Relaxed point defects in Ba2MgTeO6 (Fm-3m)

Each is one defect in a periodic cell, named by the atoms that it adds and removes. Nearby atoms may have rearranged, and its site needn't be the most stable one. Unless it was free, the lattice is the bulk crystal's, which may come from another functional.

Mn in place of one Mg atom (Ba12Mg5MnO36Te6, charge +3, atomic moments summing to 3.8 μB), loosely relaxed in r2SCAN:
60
Lattice="8.1379 4.069 -4.069 4.069 -8.1379 -4.069 -4.069 -4.069 -8.1379" pbc="T T T"
Ba 6.1 -6.099 -14.234
O 1.929 -8.178 -12.211
Mg 4.069 -8.137 -12.202
O 6.211 -8.145 -12.247
O 8.125 -6.219 -12.245
O 4.057 -6.004 -12.201
Te 4.067 -4.083 -12.201
O 5.991 -4.032 -12.201
O 4.071 -1.979 -12.211
O 0.013 -8.175 -10.285
O 4.067 -4.028 -10.284
Ba 2.04 -10.167 -10.164
Ba 2.037 -6.104 -10.166
Ba 6.101 -6.101 -10.168
Ba 2.02 -2.041 -10.164
Ba 6.113 -2.042 -10.164
O 4.071 0.008 -10.209
O 4.082 -8.135 -10.068
O -0.043 -4.073 -10.053
O 8.186 -4.071 -10.06
O 4.068 -1.924 -8.173
O 5.993 -0.004 -8.17
Mg 0.001 -8.139 -8.138
O 2.147 -8.135 -8.1
Te 4.072 -8.134 -8.146
O 4.072 -6.216 -8.097
O -0.048 -5.993 -8.137
O 8.181 -5.988 -8.14
O -2.095 -4.067 -8.135
Te 0.006 -4.071 -8.135
O 1.931 -4.074 -8.134
Mg 4.069 -4.069 -8.134
O 6.208 -4.066 -8.141
Te 8.133 -4.07 -8.138
O 10.229 -4.067 -8.137
O -0.044 -2.153 -8.134
O 8.187 -2.146 -8.135
Te 4.067 -0.004 -8.13
O -0.049 -4.069 -6.213
O 8.182 -4.067 -6.22
O 4.057 -0.005 -6.205
O 4.066 -8.142 -6.053
Ba 2.027 -6.097 -6.109
Ba 6.117 -6.097 -6.109
Ba 2.037 -2.041 -6.104
Ba 6.101 -2.039 -6.105
Ba 6.097 2.027 -6.111
O 4.071 -4.104 -5.992
O 8.126 0.042 -5.983
O 4.066 -6.132 -4.06
Mg 0.001 -4.069 -4.068
O 2.144 -4.1 -4.07
Te 4.072 -4.065 -4.072
O 4.082 -2.138 -4.071
Mg 4.069 -0.004 -4.07
O 6.213 0.045 -4.061
Mn 8.139 4.055 -4.072
O 0.013 -1.918 -4.024
O 1.926 0.004 -4.023
Ba 2.042 -2.043 -2.039

Mn in place of one Mg atom (Ba12Mg5MnO36Te6, charge +1, atomic moments summing to 3.9 μB), loosely relaxed in r2SCAN:
60
Lattice="8.1379 4.069 -4.069 4.069 -8.1379 -4.069 -4.069 -4.069 -8.1379" pbc="T T T"
Ba 6.111 -6.097 -14.219
O 1.928 -8.172 -12.214
Mg 4.072 -8.14 -12.199
O 6.199 -8.147 -12.185
O 8.135 -6.202 -12.186
O 4.063 -5.994 -12.197
Te 4.07 -4.063 -12.201
Mg 8.14 -4.074 -12.205
O 6 -4.042 -12.193
O 4.071 -2.045 -12.206
O -0.003 -8.17 -10.281
O 4.068 -4.034 -10.272
Ba 2.028 -10.173 -10.156
Ba 2.029 -6.104 -10.176
Ba 6.106 -6.098 -10.169
Ba 2.033 -2.037 -10.152
Ba 6.104 -2.036 -10.151
O 4.069 -8.135 -10.098
O -0.05 -4.072 -10.067
O 8.191 -4.059 -10.056
O 4.072 -0.008 -10.041
O 2.125 -8.127 -8.16
Te 4.066 -8.133 -8.172
O 4.07 -6.191 -8.165
O -0.055 -5.999 -8.145
O 8.187 -5.985 -8.131
Mn -4.068 -4.068 -8.136
O -2.065 -4.073 -8.143
Te -0.016 -4.075 -8.141
O 1.914 -4.076 -8.139
Mg 4.07 -4.07 -8.136
O 6.226 -4.061 -8.133
Te 8.156 -4.064 -8.13
O 10.205 -4.064 -8.129
O -0.049 -2.153 -8.141
O 8.192 -2.14 -8.127
O 4.069 -1.948 -8.107
Te 4.072 -0.006 -8.1
O 6.013 -0.012 -8.112
O 4.068 -8.129 -6.231
O -0.053 -4.079 -6.216
O 8.188 -4.065 -6.205
O 4.07 -0.002 -6.174
Ba 2.033 -6.103 -6.123
Ba 6.107 -6.101 -6.121
Ba 2.032 -2.041 -6.101
Ba 6.106 -2.035 -6.095
Ba 6.113 2.037 -6.116
O 4.07 -4.106 -6
O 8.141 0.03 -5.991
O 4.068 -6.093 -4.067
Mg -0.002 -4.065 -4.067
O 2.138 -4.098 -4.08
Te 4.068 -4.074 -4.071
O 4.075 -2.144 -4.075
O 0.004 -1.937 -4.085
O 1.939 0.009 -4.087
Mg 4.065 0.002 -4.074
O 6.21 0.033 -4.059
Ba 2.028 -2.042 -2.053

Mn in place of one Mg atom (Ba12Mg5MnO36Te6, charge -1, atomic moments summing to 3.9 μB), loosely relaxed in r2SCAN:
60
Lattice="8.1379 4.069 -4.069 4.069 -8.1379 -4.069 -4.069 -4.069 -8.1379" pbc="T T T"
Ba 6.077 -6.115 -14.254
O 1.932 -8.119 -12.183
Mg 4.072 -8.14 -12.194
O 6.204 -8.136 -12.189
O 8.135 -6.205 -12.208
O 4.071 -6.018 -12.193
Te 4.073 -4.09 -12.204
O 6.008 -4.083 -12.214
O 4.083 -2.161 -12.199
O -0.008 -8.124 -10.259
O 4.063 -4.08 -10.266
Ba 2.03 -10.177 -10.166
Ba 2.039 -6.098 -10.164
Ba 6.124 -6.085 -10.161
O 8.115 -4.07 -10.186
Ba 6.121 -2.051 -10.152
Ba 2.023 -2.016 -10.189
O 4.072 -8.145 -10.095
O 0.012 -4.072 -10.069
O 4.082 0.001 -10.044
Mg -0.008 -8.143 -8.151
O 2.132 -8.145 -8.163
Te 4.066 -8.144 -8.164
O 4.065 -6.208 -8.152
O 8.112 -6.119 -8.136
O 0.012 -6.003 -8.145
Mn -4.054 -4.071 -8.133
O -1.906 -4.066 -8.141
Te 0.028 -4.071 -8.134
O 1.956 -4.07 -8.136
Mg 4.055 -4.068 -8.138
O 6.104 -4.07 -8.134
Te 8.1 -4.067 -8.139
O 10.207 -4.066 -8.139
O 0.012 -2.136 -8.132
O 8.115 -2.019 -8.135
O 4.063 -1.94 -8.128
Te 4.074 -0.004 -8.115
O 6.008 0.012 -8.123
O 4.077 -8.147 -6.236
O 0.011 -4.062 -6.202
O 4.07 -0.012 -6.188
Ba 2.013 -6.12 -6.085
Ba 6.116 -6.086 -6.121
O 8.111 -4.071 -6.086
Ba 2.042 -2.042 -6.111
Ba 6.124 -2.039 -6.12
Ba 6.079 2.046 -6.084
O 4.066 -4.052 -5.997
O 8.135 0.005 -6.001
O 4.077 -5.969 -4.063
Mg -0.008 -4.054 -4.063
O 2.131 -4.042 -4.063
Te 4.065 -4.041 -4.06
O 4.071 -2.11 -4.06
O -0.008 -1.946 -4.083
O 1.932 -0.024 -4.086
Mg 4.073 -0.011 -4.065
O 6.204 -0.017 -4.066
Ba 2.03 -2.044 -2.028

Mn in place of one Mg atom (Ba12Mg5MnO36Te6, charge +5, atomic moments summing to 1.9 μB), loosely relaxed in r2SCAN:
60
Lattice="8.1379 4.069 -4.069 4.069 -8.1379 -4.069 -4.069 -4.069 -8.1379" pbc="T T T"
Ba 6.108 -6.099 -14.28
Mg 4.06 -8.145 -12.256
O 6.248 -8.143 -12.281
O 8.129 -6.239 -12.27
O 1.946 -8.112 -12.218
O 4.076 -6.057 -12.214
Te 4.091 -4.176 -12.206
O 5.994 -4.044 -12.213
O 4.104 -1.938 -12.187
Mn 4.269 -0.212 -12.201
O 3.98 0.098 -10.553
O 0.023 -8.126 -10.271
O 4.098 -4.035 -10.301
Ba 2.021 -10.173 -10.202
O 4.083 -8.161 -10.159
Ba 2.03 -6.097 -10.183
Ba 6.108 -6.095 -10.168
Ba 2.02 -2.038 -10.176
O 8.12 -4.088 -10.073
Ba 6.159 -2.074 -10.132
O -0.036 -4.085 -10.028
Te 4.061 -8.147 -8.295
O 4.08 -1.875 -8.225
O 5.958 0.018 -8.217
Mg 0.001 -8.129 -8.139
O 2.171 -8.146 -8.084
O 4.065 -6.26 -8.084
O -0.017 -5.985 -8.125
O 8.112 -6.023 -8.135
O -2.146 -4.122 -8.131
Te 0.124 -4.087 -8.128
O 2.008 -4.07 -8.131
Mg 4.081 -4.067 -8.123
O 6.178 -4.081 -8.135
Te 8.113 -4.089 -8.131
O 10.047 -4.095 -8.138
O -0.048 -2.188 -8.136
O 8.125 -2.144 -8.127
Mg 8.144 -0.013 -8.135
Te 4.066 0.009 -7.987
O -0.042 -4.068 -6.223
O 8.118 -4.088 -6.202
Ba 2.038 -6.117 -6.063
Ba 6.11 -6.105 -6.099
Ba 2.049 -2.06 -6.094
Ba 6.118 -2.043 -6.09
O 4.058 0 -6.12
Ba 6.101 2.033 -6.086
O 4.083 -4.032 -6.013
O 8.132 0.064 -5.971
O 3.979 -8.073 -5.716
O 4.08 -5.963 -4.082
O 2.135 -4.042 -4.081
Te 4.083 -4.033 -4.076
O 4.079 -2.106 -4.061
O -0.009 -1.896 -3.979
O 1.876 -0.015 -3.972
Mg 4.075 0.009 -4.025
O 6.255 0.059 -4.047
Ba 2.083 -2.072 -2.055

Mn in place of one Mg atom (Ba12Mg5MnO36Te6, atomic moments summing to 4.8 μB), loosely relaxed in r2SCAN:
60
Lattice="8.1379 4.069 -4.069 4.069 -8.1379 -4.069 -4.069 -4.069 -8.1379" pbc="T T T"
Ba 6.11 -6.106 -14.241
O 1.938 -8.131 -12.204
Mg 4.069 -8.142 -12.209
O 6.2 -8.138 -12.197
O 8.143 -6.199 -12.196
O 4.071 -6.02 -12.206
Te 4.072 -4.09 -12.205
O 6.011 -4.081 -12.204
O 4.072 -2.154 -12.205
O -0.005 -8.13 -10.266
O 4.069 -4.079 -10.265
Ba 2.03 -10.175 -10.172
Ba 2.037 -6.106 -10.172
Ba 6.101 -6.105 -10.172
Ba 2.035 -2.031 -10.175
Ba 6.107 -2.032 -10.175
O 4.068 -8.139 -10.086
O 0.011 -4.067 -10.074
O 8.131 -4.069 -10.076
O 4.072 -0.001 -10.052
Te 4.067 -8.138 -8.156
Mg 0 -8.138 -8.136
O 2.127 -8.137 -8.148
O 4.069 -6.199 -8.146
O 0.008 -6.009 -8.136
O 8.128 -6.008 -8.134
Mn -4.068 -4.069 -8.136
O -1.919 -4.067 -8.138
Te 0.018 -4.07 -8.135
O 1.948 -4.069 -8.136
Mg 4.069 -4.069 -8.136
O 6.19 -4.068 -8.137
Te 8.121 -4.069 -8.137
O 10.058 -4.071 -8.134
O 0.011 -2.131 -8.138
O 8.131 -2.13 -8.136
O 4.069 -1.939 -8.127
Te 4.071 0 -8.115
O 6.011 -0.002 -8.124
Mg 8.138 0 -8.136
O 4.066 -8.138 -6.22
O 0.008 -4.069 -6.196
O 8.128 -4.07 -6.198
O 4.071 0.001 -6.186
Ba 2.032 -6.107 -6.099
Ba 6.103 -6.107 -6.098
Ba 2.038 -2.034 -6.099
Ba 6.1 -2.034 -6.099
Ba 6.109 2.038 -6.1
O 4.069 -4.06 -6.007
O 8.142 -0.009 -6.006
O 4.066 -5.985 -4.067
O 2.127 -4.058 -4.068
Te 4.067 -4.048 -4.067
O 4.067 -2.119 -4.066
O -0.004 -1.939 -4.075
O 1.938 -0.001 -4.075
Mg 4.069 0.004 -4.063
O 6.2 -0.007 -4.068
Ba 2.03 -2.033 -2.03

Mn in place of one Mg atom (Ba12Mg5MnO36Te6, charge +4, atomic moments summing to 1.1 μB), loosely relaxed in r2SCAN:
60
Lattice="8.1379 4.069 -4.069 4.069 -8.1379 -4.069 -4.069 -4.069 -8.1379" pbc="T T T"
Mn 8.139 -7.942 -16.075
Ba 6.074 -6.051 -14.194
O 1.916 -8.181 -12.201
Mg 4.079 -8.118 -12.188
O 6.236 -8.134 -12.246
O 8.144 -6.218 -12.23
O 4.058 -6.015 -12.203
Te 4.07 -4.079 -12.188
O 6.016 -4.074 -12.195
O 4.08 -2.132 -12.185
O 0.007 -8.159 -10.286
O 4.079 -4.08 -10.261
O 4.078 0.051 -10.254
Ba 2.072 -6.103 -10.169
Ba 6.083 -6.098 -10.17
Ba 2.071 -2.033 -10.175
Ba 6.085 -2.036 -10.18
Ba 2.077 -10.126 -10.122
O 4.095 -8.135 -10.085
O -0.048 -4.056 -10.019
O 8.204 -4.062 -10.03
O 4.075 -6.193 -8.15
O -2.377 -4.129 -8.206
Mg 4.08 -4.086 -8.154
O 10.505 -4.137 -8.193
O 4.078 -1.884 -8.18
O 5.99 0.004 -8.173
Mg 0.009 -8.14 -8.139
O 2.135 -8.127 -8.147
Te 4.083 -8.12 -8.149
O -0.05 -5.961 -8.128
O 8.201 -5.955 -8.123
Te 0.142 -4.066 -8.131
Te 8.023 -4.064 -8.134
O 2.009 -4.049 -8.112
O 6.153 -4.045 -8.117
O -0.073 -2.171 -8.131
O 8.232 -2.17 -8.135
Te 4.079 0.018 -8.033
O 4.066 -8.117 -6.204
O -0.077 -4.067 -6.238
O 8.227 -4.064 -6.237
Ba 2.071 -6.115 -6.102
Ba 6.081 -6.109 -6.1
Ba 2.046 -2.006 -6.073
Ba 6.11 -2.006 -6.078
O 4.076 0.009 -6.146
Ba 6.159 2.049 -6.092
O 4.075 -4.114 -5.951
O 8.126 -0.001 -5.992
O 2.162 -4.1 -4.065
O 4.08 -2.077 -4.062
O 0.027 -1.924 -4.071
O 1.951 0.026 -4.055
Mg 4.077 0.016 -4.056
O 4.062 -6.19 -4.011
Mg 0.009 -4.04 -4.041
Te 4.073 -3.964 -4.05
O 6.201 0.014 -4.043
Ba 1.994 -2.02 -2.02

Mn in place of one Mg atom (Ba26Mg12MnO78Te13, charge +2, atomic moments summing to 2.9 μB), loosely relaxed in r2SCAN:
130
Lattice="12.2069 0 -4.069 4.069 -12.2069 0 0 4.069 -12.2069" pbc="T T T"
O 12.251 -8.138 -14.351
O 12.21 0.047 -14.36
Ba 10.173 -6.087 -14.241
Ba 14.237 -6.096 -14.231
Ba 10.163 -2.035 -14.236
Ba 10.167 2.028 -14.233
O 12.206 -4.067 -14.15
O 8.137 0.006 -14.146
O 6.054 -8.133 -12.208
Te 8.139 -8.133 -12.209
O 10.065 -8.133 -12.216
Mg 12.206 -8.133 -12.198
O 14.36 -8.139 -12.248
O 8.094 -6.213 -12.209
O 4.066 -6.142 -12.203
O 12.206 -6.006 -12.206
Te 4.066 -4.068 -12.203
O 5.987 -4.105 -12.203
Mg 8.142 -4.057 -12.204
O 10.268 -4.07 -12.208
Te 12.208 -4.066 -12.21
O 14.147 -4.065 -12.21
O 4.059 -2.14 -12.203
O 12.205 -2.126 -12.216
O 8.127 -1.932 -12.205
O 1.923 0.048 -12.208
Mg 4.077 0 -12.204
O 6.198 0.013 -12.202
Te 8.138 0.006 -12.207
O 10.078 0.002 -12.207
Mg 12.205 -0.005 -12.204
O 8.139 1.946 -12.206
O 12.209 2.147 -12.249
O 4.026 2.155 -12.209
O 8.097 -8.132 -10.289
O 4.066 -4.108 -10.282
O 12.205 -4.056 -10.271
O 8.142 0.005 -10.267
O 4.072 -8.135 -10.216
Ba 6.109 -6.094 -10.165
Ba 10.177 -6.092 -10.166
Ba 14.238 -6.093 -10.168
Ba 2.035 -2.033 -10.158
Ba 6.107 -2.027 -10.163
Ba 10.163 -2.037 -10.178
Ba 2.045 2.031 -10.166
Ba 6.107 2.033 -10.163
Ba 10.158 2.039 -10.172
O 12.217 -8.132 -10.077
O 8.137 -4.066 -10.077
O 4.068 0.003 -10.076
O 12.204 0.012 -10.064
O 5.992 -8.139 -8.18
O 4.072 -6.218 -8.176
O 12.21 -10.075 -8.138
Te 4.072 -8.139 -8.137
Mg 8.147 -8.134 -8.131
O 10.271 -8.134 -8.147
Te 12.21 -8.136 -8.137
O 14.15 -8.135 -8.136
O 12.21 -6.196 -8.133
O 8.137 -6.006 -8.138
Mg 4.07 -4.061 -8.128
O 6.198 -4.067 -8.137
Te 8.138 -4.066 -8.137
O 10.078 -4.065 -8.136
Mg 12.205 -4.072 -8.147
O 8.139 -2.126 -8.135
O 4.066 -1.936 -8.141
O 12.203 -1.915 -8.096
O 2.125 0.002 -8.138
Te 4.065 0.004 -8.137
O 6.004 0.001 -8.127
Mg 8.128 0.002 -8.143
O 10.284 0.006 -8.093
Te 12.204 0.005 -8.138
O 4.065 1.943 -8.136
O 4.071 -8.146 -6.21
O 12.207 -8.135 -6.197
O 8.139 -4.066 -6.197
O 4.059 0 -6.196
Ba 6.117 -10.17 -6.102
Ba 10.169 -10.166 -6.111
Ba 14.232 -10.163 -6.106
Ba 6.111 -6.096 -6.097
Ba 10.167 -6.107 -6.112
Ba 14.244 -6.102 -6.116
Ba 2.039 -2.041 -6.106
Ba 6.097 -2.041 -6.108
Ba 10.165 -2.038 -6.11
O 12.204 0.004 -6.052
O 8.133 -8.138 -6.007
O 4.07 -4.076 -6.003
O 12.21 -4.022 -5.99
O 8.178 -0.001 -5.985
O 12.25 -10.289 -4.065
O 8.136 -10.079 -4.068
O 14.351 -8.177 -4.066
Mg 4.07 -8.127 -4.069
O 6.198 -8.135 -4.067
Te 8.138 -8.139 -4.067
O 10.078 -8.146 -4.071
Mg 12.199 -8.135 -4.069
O 8.149 -6.2 -4.069
O 4.071 -6.006 -4.058
O 12.216 -5.995 -4.071
O 2.129 -4.067 -4.064
Te 4.068 -4.066 -4.064
O 6.007 -4.062 -4.065
Mg 8.131 -4.076 -4.069
Te 12.21 -4.069 -4.071
O 10.29 -4.024 -4.071
O 4.069 -2.126 -4.068
O 12.21 -1.979 -4.07
O 8.181 -1.921 -4.065
Mg 4.07 0.001 -4.076
O 6.211 -0.001 -4.058
Te 8.138 -0.001 -4.065
O 10.221 0.001 -4.065
O 4.067 -10.281 -4.023
O 1.915 0.006 -4.025
O 8.139 -8.139 -2.128
O 4.069 -4.065 -2.124
Ba 6.107 -10.159 -2.039
Ba 6.111 -6.098 -2.037
Ba 2.041 -2.037 -2.044
Ba 6.103 -2.046 -2.032
O 4.066 -8.177 -1.916
O 4.025 0.004 -1.923
Mn 0 -0.003 -0.001
